Relaxed surfaces of TiCr2 (Fd-3m)

Miller indices refer to the conventional cell with roughly a = 6.8 Å. A slab's termination, or an adsorbate's site, needn't be the most stable one. Unless it was free, the lattice is the bulk crystal's, which may come from another functional.

A (311) slab (40 Cr and 20 Ti atoms), relaxed in r2SCAN:
60
Lattice="8.3563 0 0 2.7854 9.2382 0 0 0 24.9859" pbc="T T F"
Cr 5.039 4.767 7.56
Ti 7.683 1.482 8.204
Ti 9.066 6.057 8.202
Cr 6.717 4.262 8.291
Cr 2.038 1.621 8.395
Cr 4.312 9.098 8.383
Cr 2.769 4.162 8.518
Cr 3.486 6.515 8.497
Cr 8.336 8.798 8.581
Ti 4.894 2.357 8.746
Ti 6.264 6.852 8.744
Cr 9.007 3.573 9.357
Cr 10.518 8.188 9.359
Ti 3.497 0.198 10.209
Ti 4.85 4.828 10.246
Cr 6.28 0.638 10.388
Cr 2.79 2.944 10.405
Cr 6.972 2.955 10.418
Cr 7.643 5.231 10.434
Cr 4.182 7.549 10.408
Cr 8.356 7.535 10.405
Ti 0.695 1.057 10.695
Ti 2.088 5.673 10.674
Cr 4.895 2.302 11.498
Cr 6.272 6.916 11.498
Ti 9.049 3.57 12.214
Ti 10.439 8.196 12.224
Cr 2.788 1.674 12.466
Cr 6.959 1.671 12.491
Cr 3.482 3.989 12.493
Cr 4.176 6.304 12.52
Cr 8.361 6.307 12.495
Cr 4.875 8.608 12.493
Ti 6.271 4.408 12.772
Ti 7.667 9.02 12.761
Cr 0.692 1.063 13.488
Cr 2.069 5.676 13.488
Ti 4.876 2.306 14.312
Ti 6.269 6.922 14.291
Cr 2.781 0.43 14.578
Cr 6.964 0.443 14.581
Cr 7.677 2.748 14.552
Cr 4.173 5.035 14.581
Cr 8.348 5.023 14.568
Cr 9.04 7.341 14.598
Ti 2.114 3.151 14.739
Ti 3.466 7.78 14.777
Cr 6.313 4.405 15.629
Cr 7.587 9.028 15.627
Ti 0.7 1.126 16.242
Ti 2.07 5.622 16.24
Cr 9.769 8.418 16.405
Cr 3.478 1.463 16.489
Cr 4.195 3.817 16.468
Cr 4.925 6.358 16.591
Cr 5.437 8.119 16.603
Cr 8.603 3.716 16.695
Ti 6.254 1.922 16.784
Ti 7.637 6.496 16.782
Cr 1.924 3.211 17.426

A (311) slab (20 Cr and 10 Ti atoms), relaxed in r2SCAN with the first 11 atoms held:
30
Lattice="4.8245 0 0 -2.4123 8.0006 0 0 0 24.2145" pbc="T T F"
Cr 1.206 1.818 10.436
Cr 0 5.819 10.436
Cr 2.412 5.819 10.436
Ti 3.618 0.364 10.693
Cr 1.206 4 11.464
Ti -1.206 7.637 12.236
Cr 0 2.182 12.493
Cr 2.412 2.182 12.493
Cr 1.206 6.182 12.493
Ti -1.206 4.728 12.75
Cr 3.618 0.364 13.522
Cr 3.618 3.466 7.567
Ti 1.206 6.891 8.191
Cr -1.206 5.243 8.354
Cr -0.034 1.461 8.462
Cr 2.446 1.461 8.462
Ti 1.206 3.988 8.714
Cr -1.206 7.604 9.361
Ti 3.618 3.258 10.222
Ti 1.206 4.002 14.252
Cr 0.007 6.534 14.537
Cr 2.405 6.534 14.537
Cr 3.618 2.539 14.629
Ti 1.206 1.062 14.773
Cr -1.206 4.686 15.61
Ti 3.618 0.279 16.245
Cr -1.206 6.855 16.403
Cr 0.297 2.903 16.548
Cr 2.115 2.903 16.548
Ti 1.206 5.446 16.736

A (100) slab (40 Cr and 20 Ti atoms), relaxed in r2SCAN:
60
Lattice="4.8245 0 0 0 9.649 0 0 0 31.7572" pbc="T T F"
Cr 0.897 3.619 7.489
Cr 3.928 3.619 7.489
Ti 0 1.206 8.301
Ti 0 6.033 8.301
Cr 2.412 7.377 9.044
Cr 2.412 9.506 9.042
Cr 2.412 2.358 9.062
Cr 2.412 4.881 9.062
Ti 0 3.619 9.982
Ti 0 8.445 9.954
Cr 1.205 1.191 10.741
Cr 3.62 1.191 10.741
Cr 1.205 6.047 10.742
Cr 3.62 6.047 10.742
Ti 2.412 3.619 11.622
Ti 2.412 8.443 11.615
Cr 0 2.404 12.473
Cr 0 4.833 12.471
Cr 0 7.24 12.466
Cr 0 9.647 12.467
Ti 2.412 1.204 13.316
Ti 2.412 6.033 13.317
Cr 1.207 3.619 14.171
Cr 3.617 3.619 14.171
Cr 1.206 8.442 14.176
Cr 3.618 8.442 14.176
Ti 0 1.207 15.025
Ti 0 6.03 15.025
Cr 2.412 0 15.879
Cr 2.412 2.414 15.878
Cr 2.412 4.825 15.879
Cr 2.412 7.235 15.88
Ti 0 3.619 16.732
Ti 0 8.442 16.733
Cr 1.206 1.207 17.581
Cr 3.618 1.207 17.581
Cr 1.207 6.03 17.586
Cr 3.617 6.03 17.586
Ti 2.412 3.616 18.44
Ti 2.412 8.445 18.441
Cr 0 0.002 19.29
Cr 0 2.409 19.291
Cr 0 4.816 19.286
Cr 0 7.245 19.284
Ti 2.412 1.206 20.143
Ti 2.412 6.03 20.135
Cr 1.205 3.602 21.015
Cr 3.62 3.602 21.015
Cr 1.205 8.458 21.016
Cr 3.62 8.458 21.016
Ti 0 1.204 21.803
Ti 0 6.03 21.775
Cr 2.412 0.143 22.715
Cr 2.412 2.272 22.713
Cr 2.412 4.768 22.695
Cr 2.412 7.291 22.695
Ti 0 3.617 23.456
Ti 0 8.443 23.456
Cr 0.897 6.03 24.269
Cr 3.928 6.03 24.269

A (111) slab (32 Cr and 16 Ti atoms), relaxed in r2SCAN:
48
Lattice="4.8245 0 0 0 8.3563 0 0 0 30.4568" pbc="T T F"
Cr 3.618 2.095 7.644
Ti 1.206 3.575 8.019
Ti 3.618 7.6 8.015
Cr 0.013 1.392 9.321
Cr 2.399 1.392 9.321
Cr 3.618 3.538 9.337
Cr 0.028 5.609 9.334
Cr 2.384 5.609 9.334
Cr 1.206 7.609 9.306
Ti 1.206 3.483 10.81
Ti 3.618 7.656 10.789
Cr 1.206 0.694 11.287
Cr 3.618 4.878 11.323
Ti 3.618 2.086 11.775
Ti 1.206 6.269 11.785
Cr 0 0.002 13.259
Cr 2.412 0.002 13.259
Cr 1.206 2.083 13.257
Cr 0.003 4.174 13.259
Cr 2.41 4.174 13.259
Cr 3.618 6.277 13.26
Ti 3.618 2.09 14.735
Ti 1.206 6.266 14.737
Cr 1.206 3.482 15.226
Cr 3.618 7.66 15.23
Ti 1.206 0.696 15.722
Ti 3.618 4.876 15.72
Cr 3.618 0.703 17.2
Cr 0 2.784 17.198
Cr 2.412 2.784 17.198
Cr 1.206 4.865 17.196
Cr 2.415 6.968 17.198
Cr 4.822 6.968 17.198
Ti 1.206 0.7 18.682
Ti 3.618 4.872 18.672
Cr 1.206 6.264 19.134
Cr 3.618 2.092 19.17
Ti 3.618 7.659 19.646
Ti 1.206 3.486 19.667
Cr 2.425 1.393 21.136
Cr 4.812 1.393 21.136
Cr 2.44 5.533 21.123
Cr 4.796 5.533 21.123
Cr 1.206 7.604 21.12
Cr 3.618 3.533 21.151
Ti 1.206 3.541 22.442
Ti 3.618 7.566 22.438
Cr 1.206 0.69 22.813

A (110) slab (20 Cr and 10 Ti atoms), relaxed in r2SCAN with the first 12 atoms held:
30
Lattice="4.8245 0 0 0 6.8229 0 0 0 25.5552" pbc="T T F"
Cr 3.618 1.706 10.968
Cr 1.206 5.117 10.968
Ti 1.206 0.853 12.175
Cr 0 3.411 12.175
Cr 2.412 3.411 12.175
Ti 3.618 5.97 12.175
Cr 3.618 1.706 13.381
Cr 1.206 5.117 13.381
Cr 0 0 14.587
Cr 2.412 0 14.587
Ti 1.206 2.559 14.587
Ti 3.618 4.264 14.587
Ti 1.206 0.89 7.45
Cr 0 3.411 7.466
Cr 2.412 3.411 7.466
Ti 3.618 5.933 7.45
Cr 3.618 1.738 8.523
Cr 1.206 5.085 8.523
Cr 0 0 9.734
Cr 2.412 0 9.734
Ti 1.206 2.566 9.751
Ti 3.618 4.257 9.751
Cr 3.618 1.694 15.838
Cr 1.206 5.129 15.838
Ti 1.206 0.854 16.948
Ti 3.618 5.969 16.948
Cr 0 3.411 17.029
Cr 2.412 3.411 17.029
Cr 3.618 1.714 18.008
Cr 1.206 5.109 18.008

A (331) slab (56 Cr and 28 Ti atoms), relaxed in r2SCAN:
84
Lattice="4.8245 0 0 0 21.0296 0 0 0 25.657" pbc="T T F"
Cr 3.618 2.606 7.589
Ti 3.618 6.742 7.637
Ti 1.206 17.223 7.705
Cr 0.021 4.472 8.162
Cr 2.392 4.472 8.162
Cr 3.618 9.634 8.329
Cr 0.017 14.935 8.263
Cr 2.395 14.935 8.263
Cr 1.206 20.177 8.341
Ti 1.206 1.979 8.798
Ti 3.618 12.47 8.798
Cr 1.206 6.26 8.859
Cr 3.618 16.776 8.93
Ti 3.618 0.304 9.181
Ti 1.206 10.804 9.202
Cr 0.016 8.258 9.636
Cr 2.396 8.258 9.636
Cr 3.618 3.028 9.701
Cr 1.206 13.58 9.714
Cr 2.432 18.761 9.651
Cr 4.805 18.761 9.651
Ti 3.618 5.803 10.278
Ti 1.206 16.294 10.327
Cr 3.618 10.253 10.436
Cr 1.206 20.751 10.436
Ti 1.206 4.155 10.681
Ti 3.618 14.66 10.707
Cr 1.206 6.935 11.228
Cr 2.413 1.663 11.304
Cr 4.824 1.663 11.304
Cr 0.004 12.191 11.282
Cr 2.409 12.191 11.282
Cr 3.618 17.432 11.268
Ti 1.206 9.691 11.831
Ti 3.618 20.188 11.832
Cr 3.618 3.605 12.062
Cr 1.206 14.12 12.113
Ti 3.618 8.033 12.198
Ti 1.206 18.536 12.222
Cr 1.206 0.277 12.828
Cr 2.413 5.534 12.804
Cr 4.823 5.534 12.804
Cr 3.618 10.791 12.828
Cr 2.413 16.049 12.853
Cr 4.823 16.049 12.853
Ti 1.206 3.047 13.435
Cr 1.206 7.463 13.544
Ti 3.618 13.55 13.459
Cr 3.618 17.978 13.595
Ti 3.618 1.395 13.825
Ti 1.206 11.892 13.826
Cr 3.618 4.151 14.389
Cr 0.004 9.392 14.375
Cr 2.409 9.392 14.375
Cr 1.206 14.648 14.429
Cr 2.413 19.92 14.353
Cr 4.824 19.92 14.353
Ti 3.618 6.923 14.95
Ti 1.206 17.428 14.976
Cr 1.206 0.832 15.221
Cr 3.618 11.33 15.221
Ti 1.206 5.289 15.33
Ti 3.618 15.78 15.379
Cr 1.206 8.003 15.943
Cr 2.432 2.822 16.006
Cr 4.805 2.822 16.006
Cr 0.016 13.325 16.021
Cr 2.396 13.325 16.021
Cr 3.618 18.555 15.955
Ti 3.618 0.25 16.476
Ti 1.206 10.779 16.455
Cr 3.618 4.807 16.727
Cr 1.206 15.323 16.798
Ti 3.618 9.113 16.859
Ti 1.206 19.604 16.859
Cr 1.206 1.406 17.316
Cr 3.618 11.949 17.328
Cr 0.017 6.648 17.394
Cr 2.395 6.648 17.394
Cr 0.021 17.111 17.495
Cr 2.392 17.111 17.495
Ti 1.206 4.36 17.952
Ti 3.618 14.841 18.02
Cr 3.618 18.977 18.068

A (210) slab (56 Cr and 28 Ti atoms), relaxed in r2SCAN:
84
Lattice="8.3563 0 0 -2.7854 12.4569 0 0 0 25.3795" pbc="T T F"
Cr 7.733 0.02 7.482
Cr 3.546 0.326 7.592
Ti 2.807 10.927 7.844
Ti -0.112 4.595 7.967
Cr 5.504 10.819 8.065
Cr 5.711 1.231 8.16
Cr 2.701 4.289 8.341
Cr -0.044 7.533 8.31
Ti 5.57 4.016 8.618
Ti 0.009 10.284 8.585
Cr 3.522 2.146 8.889
Cr 7.603 2.162 8.88
Cr 2.004 8.406 8.922
Cr 6.234 8.485 8.902
Ti 1.419 0.298 9.282
Ti 4.16 6.547 9.284
Cr 1.326 3.076 9.598
Cr -1.383 6.291 9.581
Cr 4.153 9.328 9.585
Cr 1.414 12.448 9.625
Ti 1.36 5.919 10.026
Ti 4.177 12.166 10.058
Cr 3.478 4.054 10.334
Cr -0.73 4.052 10.443
Cr -2.085 10.276 10.372
Cr 2.089 10.272 10.408
Ti 5.578 2.178 10.803
Ti -0.018 8.413 10.796
Cr 2.777 8.072 11.148
Cr 0.01 1.861 11.182
Cr 5.583 5.005 11.167
Cr 0.012 11.211 11.197
Ti 2.794 1.552 11.544
Ti 5.564 7.791 11.513
Cr -0.7 5.926 11.941
Cr 3.495 5.896 11.918
Cr -2.08 12.134 11.924
Cr 2.09 12.135 11.952
Ti 1.398 4.044 12.294
Ti 4.179 10.277 12.302
Cr 6.96 0.62 12.705
Cr 4.178 3.737 12.69
Cr 1.397 6.854 12.675
Cr -1.393 9.965 12.69
Ti 6.959 3.43 13.085
Ti 1.392 9.654 13.078
Cr 0.7 1.548 13.438
Cr 3.481 7.796 13.427
Cr 4.861 1.578 13.461
Cr -0.705 7.797 13.455
Ti 5.562 5.922 13.835
Ti 0.007 12.14 13.867
Cr 2.773 2.47 14.213
Cr -0.01 5.613 14.197
Cr 5.559 8.72 14.183
Cr 2.794 11.859 14.231
Ti 2.779 5.296 14.577
Ti 5.589 11.517 14.583
Cr 0.73 3.422 14.936
Cr 4.878 3.42 15.045
Cr -0.7 9.655 15.007
Cr 3.482 9.659 14.972
Ti 1.394 7.765 15.321
Ti 6.996 1.556 15.353
Cr 1.383 1.183 15.798
Cr 7.03 4.398 15.782
Cr 4.157 7.483 15.755
Cr 1.418 10.603 15.795
Ti 4.196 0.927 16.096
Ti -1.419 7.176 16.097
Cr 0.754 5.313 16.5
Cr 4.834 5.328 16.49
Cr -0.663 11.446 16.477
Cr 3.566 11.524 16.457
Ti 2.786 3.458 16.761
Ti 5.562 9.647 16.795
Cr 5.655 3.185 17.038
Cr -2.742 12.398 17.069
Cr 2.645 6.243 17.219
Cr 0.067 9.112 17.315
Ti 0.112 2.879 17.413
Ti 2.764 9.004 17.535
Cr 4.81 7.148 17.788
Cr 0.623 7.454 17.898

A (211) slab (64 Cr and 32 Ti atoms), relaxed in r2SCAN:
96
Lattice="4.8245 0 0 0 23.6352 0 0 0 25.8417" pbc="T T F"
Cr 2.443 1.974 7.593
Cr 4.793 1.974 7.593
Cr 1.206 23.497 8.038
Ti 1.206 7.428 8.141
Ti 1.206 19.202 8.113
Ti 1.206 4.398 8.157
Cr 1.206 11.959 8.248
Ti 1.206 16.212 8.187
Cr 3.618 5.868 8.264
Cr 3.618 17.713 8.251
Cr 0.063 21.664 8.742
Cr 2.349 21.664 8.742
Cr 0.058 9.901 8.804
Cr 2.354 9.901 8.804
Ti 3.618 0.442 9.379
Cr 1.206 1.951 9.402
Cr 3.618 7.978 9.428
Cr 1.206 13.641 9.423
Cr 3.618 19.748 9.4
Ti 3.618 3.444 9.471
Ti 3.618 12.269 9.494
Ti 3.618 15.254 9.504
Cr 0.003 5.939 10.108
Cr 2.409 5.939 10.108
Cr 0.007 17.715 10.117
Cr 2.406 17.715 10.117
Ti 1.206 8.395 10.845
Cr 1.206 15.71 10.82
Ti 1.206 20.184 10.801
Cr 3.618 21.663 10.822
Ti 1.206 23.141 10.802
Cr 1.206 3.936 10.876
Cr 3.618 9.869 10.87
Ti 1.206 11.32 10.874
Cr 0.003 1.956 11.53
Cr 2.41 1.956 11.53
Cr 2.42 13.77 11.549
Cr 4.816 13.77 11.549
Cr 3.618 0.008 12.207
Ti 3.618 4.44 12.224
Cr 1.206 5.919 12.205
Ti 3.618 7.393 12.225
Ti 3.618 16.245 12.218
Cr 1.206 17.72 12.189
Ti 3.618 19.197 12.187
Cr 3.618 11.823 12.258
Cr 0.003 21.667 12.885
Cr 2.41 21.667 12.885
Cr 2.415 9.847 12.956
Cr 4.822 9.847 12.956
Ti 1.206 0.485 13.616
Cr 3.618 1.959 13.637
Ti 1.206 3.439 13.618
Cr 1.206 7.87 13.635
Ti 1.206 15.269 13.624
Cr 1.206 19.691 13.583
Ti 1.206 12.317 13.655
Cr 3.618 13.794 13.653
Cr 2.415 5.923 14.312
Cr 4.822 5.923 14.312
Cr 0.008 17.744 14.293
Cr 2.404 17.744 14.293
Cr 3.618 3.942 14.965
Ti 3.618 8.373 15.039
Cr 1.206 9.85 15.02
Ti 3.618 11.33 15.04
Cr 3.618 15.804 15.022
Ti 3.618 20.194 14.968
Cr 1.206 21.644 14.972
Ti 3.618 23.119 14.997
Cr 2.416 1.939 15.734
Cr 4.821 1.939 15.734
Cr 2.419 13.798 15.725
Cr 4.818 13.798 15.725
Ti 1.206 16.26 16.338
Ti 1.206 19.245 16.348
Ti 1.206 4.435 16.371
Cr 3.618 5.927 16.439
Cr 1.206 11.765 16.441
Cr 3.618 17.872 16.419
Cr 1.206 23.535 16.414
Ti 1.206 7.436 16.463
Cr 2.471 21.612 17.038
Cr 4.766 21.612 17.038
Cr 2.475 9.85 17.1
Cr 4.762 9.85 17.1
Cr 1.206 2.01 17.577
Cr 1.206 13.801 17.591
Cr 3.618 19.554 17.594
Ti 3.618 0.451 17.701
Ti 3.618 3.48 17.685
Ti 3.618 12.312 17.729
Ti 3.618 15.302 17.655
Cr 3.618 8.017 17.803
Cr 0.031 5.904 18.248
Cr 2.381 5.904 18.248
